Relaxed structures: R-3m B6O(10-11) on Fd-3m Si(100)

3 cells of B6O(10-11) on 5 of Si(100), with [1-210] along [001]; the film is strained by +3.5% and +1.1% in the plane and −0.5% along its normal. The learned potential PET-MAD placed the film on the substrate, for up to three pairs of terminations. DFT then relaxed up to 6 Å on each side of the interface, with the rest of the substrate held and the rest of the film rigid, and the same atoms of each slab alone.

The interface (144 B, 10 H, 24 O and 85 Si atoms), relaxed in r2SCAN+rVV10:
263
Lattice="3.8403 3.8403 0 -11.5209 7.6806 0 0 0 53.76" pbc="T T F"
H -1.918 1.659 6.552
H -5.758 5.5 6.552
H -1.917 5.5 6.552
H -9.598 9.34 6.552
H -5.758 9.34 6.552
H -1.926 3.691 7.702
H 1.915 3.691 7.702
H -9.606 7.531 7.702
H -5.766 7.531 7.702
H -1.926 7.531 7.702
Si -1.92 2.223 7.926
Si 1.92 2.223 7.926
Si -5.761 6.063 7.926
Si -1.92 6.063 7.926
Si -5.761 9.904 7.926
Si -0.001 1.895 9.217
Si -7.682 5.736 9.217
Si -3.842 5.736 9.217
Si -0.001 5.736 9.217
Si -7.682 9.576 9.217
Si -3.84 3.818 10.573
Si 0 3.818 10.573
Si -7.68 7.658 10.573
Si -3.84 7.658 10.573
Si -7.68 11.498 10.573
Si -5.761 3.842 11.929
Si -1.921 3.842 11.929
Si 1.92 3.842 11.929
Si -9.601 7.683 11.929
Si -5.761 7.683 11.929
Si -1.92 1.92 13.284
Si 1.92 1.92 13.284
Si -5.76 5.76 13.284
Si -1.92 5.76 13.284
Si -5.76 9.601 13.284
Si 0 1.92 14.642
Si -7.681 5.76 14.642
Si -3.84 5.76 14.642
Si 0 5.76 14.642
Si -7.681 9.601 14.642
Si 0 0 15.999
Si -3.84 3.84 15.999
Si 0 3.84 15.999
Si -7.681 7.681 15.999
Si -3.84 7.681 15.999
Si -5.76 3.84 17.357
Si -1.92 3.84 17.357
Si 1.92 3.84 17.357
Si -9.601 7.681 17.357
Si -5.76 7.681 17.357
Si -1.92 1.92 18.715
Si 1.92 1.92 18.715
Si -5.76 5.76 18.715
Si -1.92 5.76 18.715
Si -5.76 9.601 18.715
Si 0 1.92 20.073
Si -7.681 5.76 20.073
Si -3.84 5.76 20.073
Si 0 5.76 20.073
Si -7.681 9.601 20.073
Si 0 0 21.43
Si -3.84 3.84 21.43
Si 0 3.84 21.43
Si -7.681 7.681 21.43
Si -3.84 7.681 21.43
Si -5.76 3.84 22.788
Si -1.92 3.84 22.788
Si 1.92 3.84 22.788
Si -9.601 7.681 22.788
Si -5.76 7.681 22.788
Si -1.92 1.92 24.146
Si 1.92 1.92 24.146
Si -5.76 5.76 24.146
Si -1.92 5.76 24.146
Si -5.76 9.601 24.146
Si -0.005 1.975 25.458
Si 0.007 5.722 25.483
Si -7.685 5.756 25.458
Si -3.828 5.752 25.558
Si -7.682 9.602 25.565
Si -0.047 0.127 26.826
Si -3.749 3.743 26.865
Si -0.011 3.836 26.885
Si -7.666 7.592 26.884
Si -3.891 7.745 26.875
Si -5.721 3.888 28.104
Si -9.64 7.731 28.145
Si 1.882 3.918 28.239
Si -1.843 3.763 28.368
Si -5.779 7.689 28.355
Si -2.573 5.83 29.276
Si -9.031 9.625 29.396
Si -6.592 9.729 29.366
Si -4.977 5.66 29.45
Si -2.362 1.88 29.919
O -1.083 1.081 31.037
O -2.177 5.902 31.03
O -7.3 7.238 31.073
B 1.663 2.213 31.212
B -3.424 3.268 31.247
B -4.709 4.672 31.218
B 0.419 3.476 31.324
B -6.006 9.754 31.259
B -4.824 8.574 31.447
B -0.012 1.834 31.756
B 2.022 3.857 31.823
B -3.062 4.982 31.804
B -8.174 6.381 31.774
B -1.259 6.836 31.766
B -6.451 8.088 31.819
B -5.791 4.449 32.65
B -9.655 7.044 32.647
B -10.073 8.756 32.604
B -8.779 10.042 32.641
B -0.681 3.228 32.697
B -2.385 3.581 32.68
B 0.578 4.497 32.743
B -4.505 5.712 32.675
B 0.163 6.162 32.712
B -4.934 7.405 32.678
B -3.642 8.714 32.664
B -7.091 9.596 32.681
B 0.016 1.778 33.531
B -8.218 6.34 33.543
B -1.28 6.871 33.543
B 2.03 3.804 33.565
B -3.088 5.035 33.552
B -6.402 8.152 33.564
B 1.664 2.14 34.063
B -3.472 3.407 34.094
B 0.362 3.434 34.139
B -4.769 4.695 34.117
B -4.74 8.521 34.082
B -6.048 9.836 34.102
O -0.84 0.815 34.306
O -2.142 5.912 34.304
O -7.265 7.198 34.317
O -2.922 2.867 35.361
O -4.202 7.987 35.361
O -9.323 9.267 35.361
B -0.32 0.262 35.589
B -0.292 4.074 35.551
B -5.412 5.355 35.551
B -1.6 5.383 35.589
B -6.721 6.663 35.589
B -6.692 10.475 35.551
B -1.96 3.731 36.121
B -7.08 5.011 36.121
B 0.048 5.751 36.121
B -5.072 7.031 36.121
B -10.193 8.311 36.121
B -8.36 10.131 36.121
B -0.133 1.336 37.007
B -0.528 3.037 36.985
B 2.438 3.904 37.005
B -5.648 4.317 36.985
B 0.742 4.312 36.983
B -2.682 5.185 37.005
B -4.379 5.592 36.983
B -7.803 6.465 37.005
B -1.414 6.456 37.007
B -9.499 6.872 36.983
B -6.534 7.736 37.007
B -6.929 9.437 36.985
B -1.984 3.749 37.87
B -7.105 5.029 37.87
B 0.022 5.768 37.873
B -5.098 7.048 37.873
B -10.219 8.328 37.873
B -8.385 10.149 37.87
B -0.372 0.301 38.437
B -0.336 4.115 38.404
B -5.457 5.395 38.404
B -1.652 5.421 38.437
B -6.773 6.702 38.437
B -6.737 10.515 38.404
O -2.854 2.79 38.629
O -4.134 7.91 38.629
O -9.255 9.19 38.629
O 0.207 3.578 39.688
O -4.914 4.858 39.688
O -6.194 9.979 39.688
B -1.003 0.946 39.878
B -2.311 2.254 39.916
B -2.283 6.066 39.878
B -7.403 7.346 39.878
B -3.591 7.374 39.916
B -8.712 8.654 39.916
B -0.663 2.622 40.449
B -5.784 3.902 40.449
B 1.169 4.442 40.448
B -3.951 5.722 40.448
B -9.072 7.002 40.448
B -7.064 9.022 40.449
B 0.03 1.183 41.31
B -2.125 3.327 41.334
B 2.601 3.748 41.312
B -2.519 5.028 41.312
B 0.447 5.896 41.332
B -7.64 6.308 41.312
B -1.25 6.304 41.31
B -4.674 7.176 41.332
B -6.37 7.584 41.31
B -3.405 8.447 41.334
B -9.794 8.456 41.332
B -8.525 9.727 41.334
B -0.689 2.639 42.2
B -5.809 3.919 42.2
B 1.145 4.46 42.197
B -3.976 5.74 42.197
B -9.096 7.02 42.197
B -7.09 9.04 42.2
B -1.048 0.986 42.731
B -2.328 6.106 42.731
B -7.448 7.386 42.731
B -2.364 2.292 42.764
B -3.644 7.413 42.764
B -8.764 8.693 42.764
O 0.275 3.501 42.956
O -4.846 4.781 42.956
O -6.126 9.902 42.956
O -0.503 0.442 43.999
O -1.783 5.562 43.999
O -6.903 6.842 43.999
B -3.006 2.944 44.199
B 0.824 2.954 44.238
B -4.297 4.234 44.238
B -4.286 8.064 44.199
B -9.406 9.344 44.199
B -5.577 9.355 44.238
B 0.452 1.305 44.755
B 2.474 3.327 44.753
B -2.647 4.607 44.753
B -7.767 5.887 44.753
B -0.828 6.426 44.755
B -5.948 7.706 44.755
B -0.278 2.774 45.641
B -1.939 3.169 45.627
B -5.398 4.054 45.641
B 1.007 4.056 45.639
B -4.114 5.336 45.639
B 0.613 5.718 45.629
B -9.234 6.616 45.639
B -4.507 6.998 45.629
B -9.628 8.278 45.629
B -3.22 8.289 45.627
B -6.678 9.175 45.641
B -8.34 9.569 45.627
B 0.387 1.26 46.513
B 2.517 3.388 46.514
B -2.603 4.668 46.514
B -7.724 5.948 46.514
B -0.893 6.381 46.513
B -6.014 7.661 46.513
B 0.886 2.893 46.914
B -3.096 3.034 46.926
B -4.234 4.173 46.914
B -4.376 8.154 46.926
B -5.514 9.294 46.914
B -9.496 9.434 46.926
O -0.469 0.405 47.222
O -1.749 5.526 47.222
O -6.869 6.806 47.222

The strained slab of R-3m B6O(10-11) alone (144 B and 24 O atoms), relaxed in r2SCAN+rVV10:
168
Lattice="3.8403 3.8403 0 -11.5209 7.6806 0 0 0 30.24" pbc="T T F"
O -0.862 0.86 7.012
O -2.142 5.98 7.012
O -7.263 7.26 7.012
B 1.633 2.205 7.359
B 0.491 3.347 7.366
B -3.487 3.485 7.359
B -4.63 4.628 7.366
B -4.768 8.606 7.359
B -5.91 9.748 7.366
B -0.003 1.702 7.735
B 2.134 3.843 7.735
B -2.987 5.123 7.735
B -8.107 6.403 7.735
B -1.283 6.823 7.735
B -6.404 8.103 7.735
B -0.654 3.196 8.636
B -2.345 3.633 8.621
B -5.774 4.476 8.636
B 0.641 4.495 8.639
B -4.48 5.774 8.639
B 0.206 6.18 8.622
B -9.6 7.055 8.639
B -4.914 7.46 8.622
B -10.035 8.741 8.622
B -3.625 8.753 8.621
B -7.054 9.596 8.636
B -8.745 10.033 8.621
B 0.035 1.764 9.509
B 2.072 3.803 9.509
B -3.049 5.083 9.509
B -8.169 6.363 9.509
B -1.245 6.884 9.509
B -6.365 8.164 9.509
B 1.695 2.143 10.038
B -3.426 3.423 10.038
B -4.706 8.543 10.038
B 0.388 3.449 10.069
B -4.733 4.729 10.069
B -6.013 9.85 10.069
O -0.823 0.819 10.284
O -2.103 5.94 10.284
O -7.223 7.22 10.284
O -2.886 2.884 11.323
O -4.166 8.005 11.323
O -9.286 9.285 11.323
B -0.255 4.092 11.512
B -5.375 5.372 11.512
B -6.655 10.492 11.512
B -0.283 0.28 11.55
B -1.564 5.4 11.55
B -6.684 6.68 11.55
B -1.923 3.748 12.083
B -7.044 5.028 12.083
B 0.085 5.768 12.083
B -5.036 7.048 12.083
B -10.156 8.328 12.083
B -8.324 10.148 12.083
B -0.492 3.054 12.947
B -5.612 4.334 12.947
B 0.778 4.33 12.945
B -4.342 5.61 12.945
B -9.463 6.89 12.945
B -6.892 9.454 12.947
B -0.097 1.353 12.968
B 2.475 3.922 12.967
B -2.646 5.202 12.967
B -7.766 6.482 12.967
B -1.377 6.473 12.968
B -6.497 7.753 12.968
B -1.948 3.766 13.832
B -7.068 5.046 13.832
B 0.059 5.785 13.834
B -5.062 7.065 13.834
B -10.182 8.345 13.834
B -8.348 10.166 13.832
B -0.336 0.318 14.398
B -0.3 4.132 14.365
B -5.42 5.412 14.365
B -1.616 5.439 14.398
B -6.736 6.719 14.398
B -6.7 10.532 14.365
O -2.818 2.807 14.59
O -4.098 7.927 14.59
O -9.218 9.207 14.59
O 0.243 3.595 15.65
O -4.877 4.876 15.65
O -6.157 9.996 15.65
B -0.966 0.963 15.839
B -2.246 6.083 15.839
B -7.367 7.363 15.839
B -2.275 2.271 15.877
B -3.555 7.391 15.877
B -8.675 8.671 15.877
B -0.627 2.639 16.41
B -5.747 3.919 16.41
B 1.206 4.459 16.41
B -3.915 5.739 16.41
B -9.035 7.019 16.41
B -7.027 9.039 16.41
B 0.067 1.2 17.272
B -2.088 3.344 17.295
B 2.638 3.765 17.274
B -2.483 5.045 17.274
B 0.483 5.913 17.294
B -7.603 6.325 17.274
B -1.213 6.321 17.272
B -4.637 7.193 17.294
B -6.334 7.601 17.272
B -9.758 8.473 17.294
B -3.369 8.465 17.295
B -8.489 9.745 17.295
B -0.653 2.656 18.161
B -5.773 3.936 18.161
B 1.181 4.477 18.159
B -3.939 5.757 18.159
B -9.06 7.038 18.159
B -7.053 9.057 18.161
B -1.011 1.003 18.692
B -2.327 2.31 18.725
B -2.291 6.123 18.692
B -7.412 7.403 18.692
B -3.607 7.43 18.725
B -8.728 8.71 18.725
O 0.311 3.518 18.917
O -4.809 4.798 18.917
O -6.089 9.919 18.917
O -0.466 0.459 19.961
O -1.746 5.579 19.961
O -6.867 6.859 19.961
B -2.969 2.961 20.161
B 0.86 2.971 20.2
B -4.26 4.252 20.2
B -4.249 8.081 20.161
B -9.37 9.361 20.161
B -5.54 9.372 20.2
B 0.489 1.323 20.717
B 2.51 3.344 20.714
B -2.61 4.624 20.714
B -7.731 5.904 20.714
B -0.791 6.443 20.717
B -5.912 7.723 20.717
B -0.241 2.791 21.602
B -1.903 3.186 21.588
B -5.362 4.071 21.602
B 1.043 4.073 21.6
B -4.077 5.353 21.6
B 0.65 5.735 21.59
B -9.198 6.633 21.6
B -4.471 7.016 21.59
B -9.591 8.296 21.59
B -3.183 8.306 21.588
B -6.642 9.192 21.602
B -8.303 9.587 21.588
B 0.423 1.278 22.475
B 2.554 3.405 22.476
B -2.567 4.685 22.476
B -7.687 5.965 22.476
B -0.857 6.398 22.475
B -5.977 7.678 22.475
B 0.923 2.91 22.875
B -3.059 3.051 22.887
B -4.198 4.19 22.875
B -4.339 8.171 22.887
B -5.478 9.311 22.875
B -9.46 9.452 22.887
O -0.432 0.423 23.184
O -1.712 5.543 23.184
O -6.833 6.823 23.184
